Relaxed point defects in Li4Ra3Bi4 (Immm)

Each is one defect in a periodic cell, named by the atoms that it adds and removes. Nearby atoms may have rearranged, and its site needn't be the most stable one. Unless it was free, the lattice is the bulk crystal's, which may come from another functional.

One Li vacancy (Bi20Li19Ra15), relaxed in r2SCAN+rVV10:
54
Lattice="10.4137 7.9156 0 2.6034 11.8734 8.5497 -2.6034 -11.8734 8.5497" pbc="T T T"
Ra 5.225 3.96 2.251
Li 2.639 1.503 2.942
Li 7.835 6.382 3.002
Bi 0.007 -0.093 3.553
Bi 5.233 7.941 3.637
Bi 5.19 0.025 3.676
Bi 7.848 3.947 4.889
Bi 2.719 4.011 4.903
Li 0.014 -5.48 5.544
Li 0.008 -2.418 5.519
Li 5.121 -2.391 5.549
Li 5.306 5.53 5.528
Li 5.245 2.497 5.567
Li 10.416 13.11 5.698
Ra 7.798 0.014 6.319
Ra 2.479 0.229 6.27
Ra 2.601 7.857 6.266
Ra 7.947 8.133 6.251
Ra 2.589 -3.949 8.523
Bi -0.001 -1.474 8.541
Bi 5.175 -1.488 8.522
Ra 7.832 3.97 8.547
Bi 5.25 6.425 8.499
Bi 5.206 9.428 8.527
Bi 10.402 17.31 8.519
Bi -0.021 -9.429 8.562
Bi -0.008 -6.423 8.572
Bi 5.23 1.514 8.584
Ra 2.632 3.968 8.56
Ra 7.801 11.871 8.565
Bi 10.42 14.298 8.572
Bi 10.414 9.453 8.719
Ra 2.594 -0.007 10.812
Ra 2.619 7.927 10.775
Ra 7.795 7.905 10.804
Ra 7.807 -0.088 10.954
Li 0.025 -5.503 11.535
Li 5.16 -2.461 11.464
Li -0.013 -2.45 11.532
Li 5.197 2.412 11.549
Li 5.212 5.461 11.54
Li 5.197 10.348 11.564
Li 10.398 10.327 11.595
Li 10.426 13.387 11.555
Bi 7.807 3.927 12.203
Bi 2.591 3.974 12.21
Bi 5.198 7.894 13.436
Bi 10.376 7.9 13.446
Bi 5.105 0.043 13.459
Li 2.567 -1.499 14.105
Li 2.561 1.515 14.085
Li 7.799 6.369 14.087
Ra 5.206 3.895 14.834
Ra 10.386 7.905 17.063

One Bi vacancy (Bi19Li20Ra15), relaxed in r2SCAN+rVV10:
54
Lattice="10.4137 7.9156 0 2.6034 11.8734 8.5497 -2.6034 -11.8734 8.5497" pbc="T T T"
Ra 5.214 3.967 2.252
Li 2.589 1.494 2.937
Li 7.778 6.4 2.94
Bi 0.008 -0.054 3.625
Bi 5.262 -0.08 3.633
Bi 5.179 7.905 3.655
Bi 2.572 3.87 4.901
Bi 7.806 3.963 4.895
Li 10.418 10.31 5.139
Li -0.003 -5.47 5.535
Li 5.25 -2.469 5.605
Li 0.006 -2.406 5.62
Li 5.229 2.457 5.583
Li 5.158 5.451 5.585
Li 5.219 10.329 5.598
Li 10.421 13.367 5.551
Ra 2.655 -0.024 6.244
Ra 7.766 7.862 6.244
Ra 2.586 7.958 6.309
Ra 7.813 0.062 6.387
Bi 0.037 -9.488 8.55
Bi 0.024 -6.423 8.55
Ra 2.485 -3.859 8.55
Bi 5.213 -1.517 8.55
Bi 0.006 -1.082 8.55
Bi 5.164 1.58 8.55
Ra 2.531 3.974 8.55
Ra 7.93 4.042 8.55
Bi 5.17 6.334 8.55
Bi 5.259 9.427 8.55
Ra 2.613 11.867 8.55
Ra 7.879 11.858 8.55
Bi 10.404 14.343 8.55
Bi 10.374 17.416 8.55
Ra 7.813 0.062 10.712
Ra 2.586 7.958 10.791
Ra 2.655 -0.024 10.855
Ra 7.766 7.862 10.855
Li 5.25 -2.469 11.495
Li 0.006 -2.406 11.48
Li 5.229 2.457 11.517
Li 5.158 5.451 11.514
Li 5.219 10.329 11.502
Li 10.421 13.367 11.548
Li -0.003 -5.47 11.565
Li 10.418 10.31 11.96
Bi 2.572 3.87 12.198
Bi 7.806 3.963 12.205
Bi 5.179 7.905 13.445
Bi 0.008 -0.054 13.474
Bi 5.262 -0.08 13.466
Li 2.589 1.494 14.163
Li 7.778 6.4 14.159
Ra 5.214 3.967 14.848

One Ra vacancy (Bi20Li20Ra14), relaxed in r2SCAN+rVV10:
54
Lattice="10.4137 7.9156 0 2.6034 11.8734 8.5497 -2.6034 -11.8734 8.5497" pbc="T T T"
Ra 5.204 3.924 2.277
Li 7.812 6.394 2.973
Li 2.59 -1.458 3.237
Li 2.617 1.458 3.237
Bi 5.219 0 3.585
Bi 5.213 7.898 3.628
Bi 10.401 7.916 3.585
Bi 7.81 3.958 4.881
Bi 2.613 4.068 4.878
Li -0.031 -5.387 5.58
Li 0.448 -2.109 5.635
Li 4.759 2.109 5.635
Li 5.238 5.387 5.58
Li 10.378 13.291 5.579
Li 4.582 -1.982 5.673
Li 0.625 1.982 5.673
Ra 7.772 -0.001 6.262
Ra 2.604 7.891 6.262
Ra 7.849 7.917 6.262
Bi 0.001 -9.4 8.531
Bi 0.006 -6.402 8.541
Ra 2.597 -3.904 8.52
Ra 2.61 3.904 8.52
Ra 7.81 3.958 8.522
Bi 5.201 6.402 8.541
Bi 5.206 9.4 8.531
Ra 7.794 11.872 8.505
Bi 10.426 14.325 8.544
Bi 10.401 17.337 8.544
Bi -0.048 -1.491 8.572
Bi 5.238 -1.501 8.564
Bi 5.255 1.491 8.572
Bi 10.382 9.417 8.564
Ra 2.603 0 10.696
Ra 7.816 -0.056 10.846
Ra 2.606 7.949 10.827
Ra 7.805 7.971 10.846
Li -0.003 -5.468 11.497
Li -0.006 -2.416 11.521
Li 5.185 -2.437 11.514
Li 5.213 2.416 11.521
Li 5.21 5.468 11.497
Li 10.435 10.352 11.514
Li 10.412 13.395 11.522
Bi 2.597 3.975 12.177
Bi 7.81 3.958 12.189
Bi 0.053 -0.022 13.415
Bi 5.154 0.022 13.415
Bi 5.198 7.805 13.428
Li 2.617 -1.513 14.039
Li 2.59 1.513 14.039
Li 7.846 6.498 14.128
Ra 5.206 3.982 14.812
Ra 0.017 0.002 17.055
